Relaxed structures from a DFT study of the asymmetric 61.9° grain boundary (1 -5 5)/(-7 -1 1) (Σ17) in CsCl-type NiAl

They can include metastable forms and reference structures, such as a clean host or a free molecule. Learned potentials proposed many of the starting structures, and made any amorphous part.

A form of the boundary (148 Al and 148 Ni atoms), relaxed in r2SCAN:
296
Lattice="8.0999 0 -0.0012 2.025 14.4613 -0.0049 -2.0236 3.3354 30.473" pbc="T T T"
Ni 0 0 0
Ni 4.05 0 0
Al 2.025 1.38 0.208
Al 6.075 1.38 0.208
Ni 4.05 2.765 0.364
Ni 8.1 2.765 0.364
Al 2.025 4.218 0.607
Al 6.075 4.218 0.607
Ni 4.051 5.669 0.847
Ni 8.101 5.669 0.847
Al 2.025 7.104 0.998
Al 6.075 7.104 0.998
Ni 4.05 8.528 1.192
Ni 8.1 8.528 1.192
Al 2.025 9.93 1.348
Al 6.075 9.93 1.348
Ni 4.05 11.37 1.599
Ni 8.1 11.37 1.599
Al 2.025 12.81 1.811
Al 6.075 12.81 1.811
Ni 4.049 14.196 2.092
Ni 8.099 14.196 2.092
Al -0.001 1.111 2.283
Al 4.049 1.111 2.283
Ni 2.025 2.479 2.438
Ni 6.075 2.479 2.438
Al 4.05 3.882 2.528
Al 8.099 3.882 2.528
Ni 2.024 5.372 2.779
Ni 6.074 5.372 2.779
Al 4.049 6.869 2.987
Al 8.099 6.869 2.987
Ni 2.024 8.303 3.22
Ni 6.074 8.303 3.22
Al 4.048 9.712 3.405
Al 8.098 9.712 3.405
Ni 2.023 11.079 3.48
Ni 6.073 11.079 3.48
Al 4.048 12.41 3.83
Al 8.098 12.41 3.83
Ni 2.023 13.833 4.099
Ni 6.073 13.833 4.099
Al 2.023 0.841 4.363
Al 6.073 0.841 4.363
Ni 4.046 5.047 4.523
Ni 8.096 5.047 4.523
Ni -0.003 2.311 4.559
Ni 4.047 2.31 4.559
Al 2.022 3.725 4.621
Al 6.072 3.725 4.621
Al 2.024 6.547 4.982
Al 6.074 6.547 4.982
Ni 4.049 8.121 5.116
Ni 8.099 8.121 5.115
Al 2.024 9.411 5.42
Al 6.074 9.411 5.42
Al 2.023 12.061 5.846
Al 6.073 12.061 5.846
Ni 4.047 13.371 5.946
Ni 8.097 13.371 5.946
Al 2.023 14.946 6.322
Al 6.073 14.947 6.322
Ni 2.022 2.204 6.473
Ni 6.072 2.204 6.473
Ni 4.051 6.213 6.53
Ni 8.1 6.213 6.53
Ni 4.049 10.587 6.502
Ni 8.099 10.587 6.502
Al -0.003 3.823 6.691
Al 4.047 3.822 6.69
Al 2.025 6.325 7.634
Al 6.076 6.326 7.634
Al 4.05 8.353 7.658
Al 8.1 8.353 7.658
Ni 4.048 14.722 7.895
Ni 8.098 14.722 7.895
Al 2.024 10.312 8.094
Al 6.073 10.312 8.094
Ni -0.004 2.017 8.195
Ni 4.046 2.017 8.196
Al 4.048 12.328 8.326
Al 8.098 12.328 8.326
Ni 2.021 3.997 8.404
Ni 6.071 3.998 8.404
Ni 4.05 6.022 8.955
Ni 8.1 6.022 8.955
Al 2.023 14.214 9.054
Al 6.073 14.214 9.054
Ni 2.025 8.1 9.262
Ni 6.075 8.1 9.262
Al 2.022 1.866 9.531
Al 6.072 1.866 9.531
Ni 4.049 10.068 9.496
Ni 8.099 10.068 9.496
Al -0.003 3.789 9.846
Al 4.047 3.789 9.847
Ni 2.022 11.972 9.96
Ni 6.072 11.972 9.96
Al 2.024 5.754 10.272
Al 6.074 5.754 10.272
Ni 4.047 13.944 10.411
Ni 8.097 13.944 10.411
Al 4.05 7.794 10.604
Al 8.1 7.794 10.604
Ni -0.003 1.523 10.89
Ni 4.048 1.523 10.89
Al 2.023 9.766 10.99
Al 6.073 9.766 10.99
Ni 2.022 3.519 11.295
Ni 6.072 3.519 11.295
Al 4.047 11.709 11.361
Al 8.097 11.709 11.361
Ni -0.001 5.505 11.623
Ni 4.049 5.505 11.623
Al 2.022 13.688 11.813
Al 6.072 13.688 11.813
Ni 2.025 7.514 12.01
Ni 6.075 7.514 12.01
Al 4.048 15.684 12.251
Al 8.098 15.684 12.251
Ni 4.048 9.472 12.405
Ni 8.097 9.472 12.405
Al -0.002 3.237 12.666
Al 4.048 3.237 12.666
Ni 2.022 11.433 12.784
Ni 6.072 11.433 12.784
Al 2.024 5.235 13.056
Al 6.074 5.235 13.056
Ni 4.048 13.408 13.177
Ni 8.098 13.408 13.177
Al -0.001 7.208 13.431
Al 4.049 7.208 13.431
Ni 2.023 15.412 13.619
Ni 6.073 15.412 13.619
Al 2.023 9.183 13.825
Al 6.073 9.183 13.825
Ni 2.023 2.952 14.056
Ni 6.073 2.952 14.056
Al 4.047 11.158 14.216
Al 8.097 11.158 14.216
Ni -0.001 4.945 14.441
Ni 4.048 4.945 14.441
Al 2.023 13.131 14.613
Al 6.073 13.131 14.613
Ni 2.025 6.926 14.843
Ni 6.075 6.927 14.843
Al 4.048 15.122 15.023
Al 8.098 15.122 15.023
Ni 4.048 8.894 15.237
Ni 8.098 8.894 15.236
Al -0.001 2.665 15.451
Al 4.048 2.665 15.451
Ni 2.022 10.86 15.63
Ni 6.072 10.861 15.63
Al 2.024 4.656 15.861
Al 6.074 4.656 15.861
Ni 4.048 12.842 16.033
Ni 8.098 12.842 16.033
Al -0.001 6.629 16.257
Al 4.049 6.629 16.257
Ni 2.024 14.835 16.418
Ni 6.074 14.835 16.418
Al 2.023 8.604 16.648
Al 6.073 8.604 16.648
Ni 2.024 2.375 16.855
Ni 6.074 2.375 16.855
Al 4.047 10.579 17.043
Al 8.097 10.579 17.043
Ni -0.001 4.379 17.296
Ni 4.049 4.379 17.296
Al 2.023 12.552 17.417
Al 6.073 12.552 17.417
Ni 2.024 6.354 17.69
Ni 6.074 6.354 17.69
Al 4.049 14.55 17.808
Al 8.099 14.55 17.808
Ni -0.001 8.315 18.069
Ni 4.049 8.315 18.069
Al -0.001 2.103 18.223
Al 4.049 2.103 18.223
Ni 2.022 10.273 18.464
Ni 6.072 10.273 18.464
Al 2.024 4.099 18.661
Al 6.074 4.099 18.661
Ni 4.048 12.282 18.851
Ni 8.098 12.282 18.851
Al -0.001 6.078 19.113
Al 4.049 6.078 19.112
Ni 2.024 14.268 19.179
Ni 6.074 14.268 19.179
Al 2.024 8.021 19.484
Al 6.074 8.021 19.484
Ni 4.049 16.264 19.584
Ni 8.099 16.264 19.584
Al -0.003 9.993 19.87
Al 4.047 9.993 19.869
Ni -0.001 3.843 20.063
Ni 4.049 3.843 20.063
Al 2.022 12.033 20.201
Al 6.072 12.033 20.201
Ni 2.025 5.815 20.514
Ni 6.075 5.815 20.514
Al 4.05 13.998 20.627
Al 8.1 13.998 20.627
Al 2.025 15.921 20.943
Al 6.075 15.921 20.942
Ni -0.002 7.719 20.978
Ni 4.048 7.719 20.978
Ni 2.022 9.687 21.211
Ni 6.072 9.687 21.211
Al 2.024 3.573 21.42
Al 6.074 3.573 21.42
Ni -0.003 11.765 21.519
Ni 4.047 11.765 21.519
Al -0.001 5.459 22.148
Al 4.049 5.459 22.148
Ni 2.026 13.789 22.07
Ni 6.075 13.79 22.07
Ni 4.05 15.77 22.278
Ni 8.1 15.77 22.278
Al 2.023 7.475 22.38
Al 6.073 7.475 22.38
Ni -0.002 3.065 22.579
Ni 4.048 3.065 22.579
Al -0.004 9.434 22.816
Al 4.047 9.434 22.816
Al 2.021 11.461 22.84
Al 6.071 11.462 22.84
Al 4.05 13.965 23.784
Al 8.099 13.964 23.783
Ni -0.004 11.574 23.944
Ni 4.046 11.574 23.944
Ni -0.003 7.2 23.972
Ni 4.047 7.2 23.972
Ni 2.024 15.583 24
Ni 6.075 15.583 24.001
Al 2.024 2.84 24.152
Al 6.074 2.841 24.152
Ni 0 4.416 24.527
Ni 4.05 4.416 24.528
Al 2.023 5.726 24.628
Al 6.074 5.726 24.628
Al 2.023 8.376 25.053
Al 6.073 8.376 25.053
Ni -0.002 9.666 25.359
Ni 4.048 9.666 25.358
Al 2.023 11.24 25.492
Al 6.073 11.24 25.492
Al 2.025 14.062 25.853
Al 6.075 14.062 25.853
Ni 4.05 15.477 25.915
Ni 8.099 15.476 25.915
Ni 0.001 12.74 25.951
Ni 4.051 12.74 25.951
Al 2.024 16.946 26.111
Al 6.074 16.946 26.111
Ni 2.024 3.954 26.374
Ni 6.074 3.954 26.374
Al -0.001 5.377 26.644
Al 4.049 5.377 26.644
Ni 2.024 6.708 26.994
Ni 6.074 6.708 26.994
Al -0.002 8.075 27.069
Al 4.048 8.075 27.069
Ni 2.023 9.484 27.253
Ni 6.073 9.484 27.253
Al -0.003 10.918 27.487
Al 4.047 10.918 27.487
Ni 2.022 12.415 27.695
Ni 6.072 12.415 27.695
Al -0.003 13.905 27.946
Al 4.047 13.905 27.946
Ni 2.022 15.308 28.036
Ni 6.072 15.308 28.036
Al 4.047 16.676 28.191
Al 8.097 16.676 28.191
Ni -0.003 3.591 28.381
Ni 4.047 3.591 28.381
Al 2.022 4.977 28.662
Al 6.072 4.977 28.662
Ni -0.003 6.417 28.875
Ni 4.047 6.417 28.875
Al 2.022 7.857 29.126
Al 6.072 7.857 29.126
Ni -0.003 9.259 29.282
Ni 4.047 9.259 29.281
Al 2.021 10.683 29.476
Al 6.071 10.683 29.476
Ni -0.005 12.118 29.627
Ni 4.045 12.118 29.627
Al 2.021 13.569 29.867
Al 6.071 13.569 29.867
Ni -0.003 15.022 30.109
Ni 4.046 15.022 30.109
Al 2.021 16.407 30.266
Al 6.071 16.407 30.266

A form of the boundary (166 Al and 166 Ni atoms), relaxed in r2SCAN:
332
Lattice="8.0999 0 0.0007 2.025 14.4613 -0.0023 -4.0019 -5.3147 33.936" pbc="T T T"
Al 0 0 0
Al 4.05 0 0
Ni 2.027 1.41 0.129
Ni 6.072 1.404 0.207
Al 4.05 2.847 0.378
Al 8.1 2.84 0.387
Ni 2.023 4.28 0.578
Ni 6.079 4.264 0.652
Al 4.054 5.692 0.803
Al 8.097 5.689 0.837
Ni 2.02 7.107 0.975
Ni 6.083 7.113 1.06
Al 4.049 8.477 1.144
Al 8.103 8.488 1.225
Ni 2.024 9.876 1.382
Ni 6.082 9.866 1.417
Al 4.052 11.319 1.569
Al 8.1 11.316 1.621
Ni 2.03 12.762 1.827
Ni 6.073 12.756 1.833
Al 2.028 -0.256 1.984
Al 6.075 -0.275 2.047
Ni -0.008 1.14 2.216
Ni 4.059 1.144 2.216
Al 2.027 2.541 2.311
Al 6.077 2.551 2.386
Ni 4.051 3.992 2.596
Ni 8.104 3.984 2.608
Al 2.024 5.441 2.775
Al 6.077 5.431 2.832
Ni 4.047 6.834 3.024
Ni 8.098 6.84 3.095
Al 2.022 8.212 3.268
Al 6.075 8.204 3.344
Ni 4.044 9.541 3.291
Ni 8.101 9.573 3.434
Al 2.018 10.987 3.543
Al 6.083 10.981 3.563
Ni 4.055 12.502 3.734
Ni 8.101 12.448 3.838
Al -0.004 -0.523 4.023
Al 4.063 -0.524 4.027
Ni 2.032 0.935 4.198
Ni 6.079 0.933 4.269
Al 0.008 2.344 4.421
Al 4.051 2.349 4.42
Ni 2.029 3.691 4.399
Ni 6.078 3.711 4.518
Al 4.063 5.073 4.802
Al 8.095 5.06 4.822
Ni 2.022 6.513 5.05
Ni 6.084 6.451 5.174
Al 4.059 7.883 5.333
Al 8.09 7.916 5.396
Al 4.046 10.679 5.356
Ni 1.999 9.344 5.577
Al 8.099 10.775 5.614
Ni 2.08 12.107 5.598
Ni 6.029 12.106 5.61
Ni 6.083 9.354 5.707
Al 2.032 -0.747 5.973
Al 6.085 -0.848 6.052
Ni -0.01 0.77 6.141
Ni 4.08 0.776 6.143
Al 2.033 1.998 6.454
Al 6.087 2.064 6.467
Al 2.041 4.592 6.577
Al 6.083 4.689 6.898
Ni 4.029 5.959 6.991
Ni 8.145 5.965 7.007
Ni 4.073 11.801 7.33
Al 6.133 7.483 7.427
Al 2.003 7.572 7.37
Ni 8.119 9.286 7.546
Ni 0.042 -1.079 7.602
Ni 4.041 -1.072 7.602
Ni 0.002 3.24 7.568
Ni 4.076 3.235 7.567
Al 4.098 9.428 7.785
Al 1.768 11.038 7.798
Al 6.376 11.055 7.856
Ni 2.048 5.486 8.644
Al 6.094 -1.033 8.711
Al -0.004 1.047 8.744
Al 2.043 -0.836 8.794
Al 4.089 1.043 8.751
Ni 8.162 7.315 9.006
Ni 4.028 7.367 8.957
Al 2.045 3.048 9.163
Al 6.091 2.954 9.183
Ni 6.13 9.128 9.263
Ni 2.045 9.208 9.277
Al -0.104 4.962 9.489
Al 4.198 4.974 9.479
Ni 8.144 11.12 9.599
Ni 4.078 11.202 9.653
Ni 4.085 -1.294 10.066
Ni 0.007 -1.244 10.077
Al 6.091 6.91 10.182
Al 2.058 7.043 10.329
Ni 6.096 0.756 10.37
Ni 2.036 0.874 10.391
Ni 0.012 2.731 10.612
Ni 4.075 2.727 10.615
Al 8.129 8.969 10.647
Al 4.087 8.985 10.65
Al 6.107 10.918 10.972
Al 2.056 10.96 10.986
Ni 6.094 4.636 11.081
Ni 2.045 4.699 11.09
Al 6.096 -1.55 11.397
Al 2.049 -1.504 11.413
Ni -0.003 6.636 11.572
Ni 4.104 6.638 11.57
Al 0.022 0.503 11.741
Al 4.067 0.485 11.729
Ni 6.11 8.651 12.013
Al 6.094 2.438 12.114
Al 2.046 2.489 12.128
Ni 2.054 8.73 12.056
Ni 4.079 10.681 12.386
Ni 8.129 10.66 12.401
Al 0.024 4.392 12.49
Al 4.069 4.392 12.49
Ni 0.021 -1.771 12.76
Ni 4.076 -1.803 12.752
Al 2.052 6.393 12.962
Al 6.099 6.367 12.955
Ni 6.096 0.204 13.144
Ni 2.046 0.235 13.152
Al 0.026 8.375 13.383
Al 4.083 8.381 13.379
Ni 4.074 2.163 13.547
Ni 0.018 2.174 13.555
Al 2.055 10.419 13.795
Al 6.101 10.386 13.775
Ni 2.046 4.142 13.915
Ni 6.097 4.113 13.91
Al 2.05 -2.061 14.172
Al 6.098 -2.071 14.175
Ni 0.024 6.102 14.316
Ni 4.077 6.101 14.322
Al 0.022 -0.08 14.571
Al 4.073 -0.091 14.564
Ni 6.103 8.1 14.75
Ni 2.056 8.123 14.751
Al 2.048 1.895 14.971
Al 6.096 1.881 14.97
Ni 0.026 10.107 15.157
Ni 4.08 10.112 15.155
Al 0.024 3.861 15.357
Al 4.073 3.854 15.354
Ni 4.073 -2.369 15.551
Ni 0.026 -2.349 15.561
Al 2.05 5.838 15.749
Al 6.102 5.826 15.746
Ni 2.048 -0.373 15.965
Ni 6.097 -0.381 15.969
Al 0.029 7.821 16.152
Al 4.078 7.821 16.151
Ni 0.022 1.609 16.395
Ni 4.072 1.596 16.393
Al 2.054 9.821 16.567
Al 6.102 9.809 16.561
Ni 2.049 3.586 16.778
Ni 6.098 3.579 16.771
Al 0.026 11.801 16.965
Al 4.076 11.801 16.965
Ni 0.028 5.562 17.164
Ni 4.077 5.555 17.157
Al 0.024 -0.668 17.375
Al 4.072 -0.681 17.369
Ni 2.054 7.544 17.542
Ni 6.104 7.532 17.54
Al 2.048 1.32 17.784
Al 6.097 1.32 17.783
Ni 0.029 9.522 17.966
Ni 4.078 9.514 17.97
Al 0.024 3.315 18.189
Al 4.076 3.303 18.186
Ni 2.053 11.51 18.385
Ni 6.1 11.49 18.375
Al 2.053 5.286 18.581
Al 6.102 5.28 18.578
Ni 2.046 -0.971 18.78
Ni 6.1 -0.967 18.779
Al 4.078 7.245 18.964
Al 0.03 7.26 18.965
Ni 0.023 1.04 19.186
Ni 4.07 1.017 19.185
Al 2.053 9.232 19.371
Al 6.104 9.22 19.365
Ni 2.049 3.04 19.613
Ni 6.102 3.038 19.62
Al 0.028 11.211 19.76
Al 4.076 11.202 19.763
Ni 0.029 5.028 20.026
Ni 4.08 4.998 20.02
Al 4.071 -1.278 20.14
Al 0.025 -1.245 20.16
Ni 2.052 6.977 20.388
Ni 6.108 6.966 20.38
Al 2.043 0.76 20.557
Al 6.1 0.766 20.552
Ni 0.03 8.937 20.791
Ni 4.08 8.906 20.784
Al 4.074 2.748 20.973
Al 0.027 2.774 20.98
Ni 2.05 10.943 21.183
Ni 6.105 10.912 21.176
Al 2.057 4.749 21.445
Al 6.102 4.749 21.446
Ni -2.003 -1.519 21.534
Ni 2.047 -1.54 21.549
Al 0.032 6.703 21.821
Al 4.08 6.652 21.808
Ni 4.072 0.411 21.88
Ni 0.016 0.49 21.923
Al 6.104 8.638 22.194
Al 2.059 8.655 22.207
Ni 2.022 2.503 22.365
Ni 6.129 2.505 22.363
Al 4.077 10.645 22.523
Al 0.03 10.691 22.538
Ni 4.081 4.442 22.845
Al 4.07 -1.819 22.95
Ni 0.032 4.505 22.855
Al 0.019 -1.777 22.963
Al -2.003 0.172 23.289
Al 2.039 0.156 23.285
Ni 2.051 6.414 23.32
Ni 6.114 6.409 23.323
Ni 4.09 8.267 23.544
Al 4.068 2.098 23.606
Ni 0.03 8.385 23.566
Al 0.035 2.231 23.753
Ni 2.041 10.435 23.87
Ni 6.119 10.385 23.859
Ni 2.048 -2.061 24.283
Ni -2.018 -1.98 24.336
Al 6.23 4.179 24.446
Al 1.928 4.167 24.457
Ni 4.081 -0.067 24.659
Ni -0.004 0.013 24.672
Al 4.081 6.093 24.773
Al 0.035 6.187 24.753
Ni -2.036 1.826 24.929
Ni 2.098 1.774 24.979
Al 4.083 9.976 25.142
Al 2.037 8.097 25.184
Al 6.13 8.094 25.191
Al 0.032 10.174 25.225
Ni 4.078 3.655 25.292
Al -0.25 -1.914 26.079
Al 4.358 -1.898 26.137
Al 2.028 -0.287 26.151
Ni 2.085 10.213 26.334
Ni 6.084 10.219 26.333
Ni -1.993 -0.146 26.39
Ni 2.05 5.906 26.369
Ni 6.124 5.9 26.367
Al -0.007 1.658 26.508
Ni 2.053 -2.66 26.605
Al 4.123 1.569 26.565
Ni -2.019 3.176 26.928
Ni 2.097 3.182 26.944
Al 0.043 4.452 27.038
Al 4.085 4.549 27.358
Al 0.039 7.076 27.468
Al 4.093 7.142 27.481
Ni 2.046 8.365 27.792
Ni 6.136 8.37 27.795
Al 0.041 9.988 27.884
Al 4.094 9.888 27.962
Ni 0.043 -0.214 28.229
Ni 0.097 -2.965 28.325
Ni 4.046 -2.966 28.338
Al -1.973 -1.635 28.321
Ni 4.127 -0.203 28.358
Al -1.964 1.224 28.54
Al 2.08 -1.538 28.579
Al 2.067 1.257 28.603
Ni 0.042 2.689 28.762
Ni 4.104 2.628 28.885
Al -1.969 4.081 29.114
Al 2.063 4.068 29.133
Ni 0.048 5.43 29.418
Ni 4.097 5.449 29.537
Al 2.075 6.792 29.516
Al 6.118 6.796 29.514
Ni 0.047 8.208 29.666
Ni 4.094 8.206 29.738
Al 2.063 9.665 29.909
Al 6.13 9.664 29.913
Ni -1.975 -3.308 30.097
Ni 2.072 -3.361 30.202
Al 0.043 -1.841 30.372
Al 4.108 -1.847 30.392
Ni -1.975 -0.432 30.501
Ni 2.082 -0.4 30.645
Al 0.051 0.936 30.592
Al 4.104 0.929 30.668
Ni -1.972 2.301 30.84
Ni 2.079 2.307 30.912
Al 0.049 3.71 31.103
Al 4.102 3.7 31.161
Ni 2.075 5.149 31.339
Ni -1.978 5.157 31.327
Al 0.049 6.589 31.549
Al 4.099 6.6 31.625
Ni 2.067 7.996 31.719
Ni 6.134 8.001 31.719
Al 0.051 9.416 31.888
Al 4.098 9.397 31.951
Ni 0.053 -3.615 32.102
Ni 4.096 -3.622 32.108
Al -1.974 -2.175 32.315
Al 2.074 -2.178 32.366
Ni 0.044 -0.726 32.519
Ni 4.102 -0.736 32.553
Al -1.977 0.653 32.71
Al 2.077 0.663 32.792
Ni 0.043 2.027 32.876
Ni 4.106 2.034 32.96
Al 2.073 3.449 33.133
Al -1.971 3.452 33.098
Ni 0.047 4.877 33.283
Ni 4.103 4.861 33.357
Al -1.974 6.301 33.548
Al 2.076 6.294 33.557
Ni 0.054 7.737 33.728
Ni 4.099 7.731 33.806
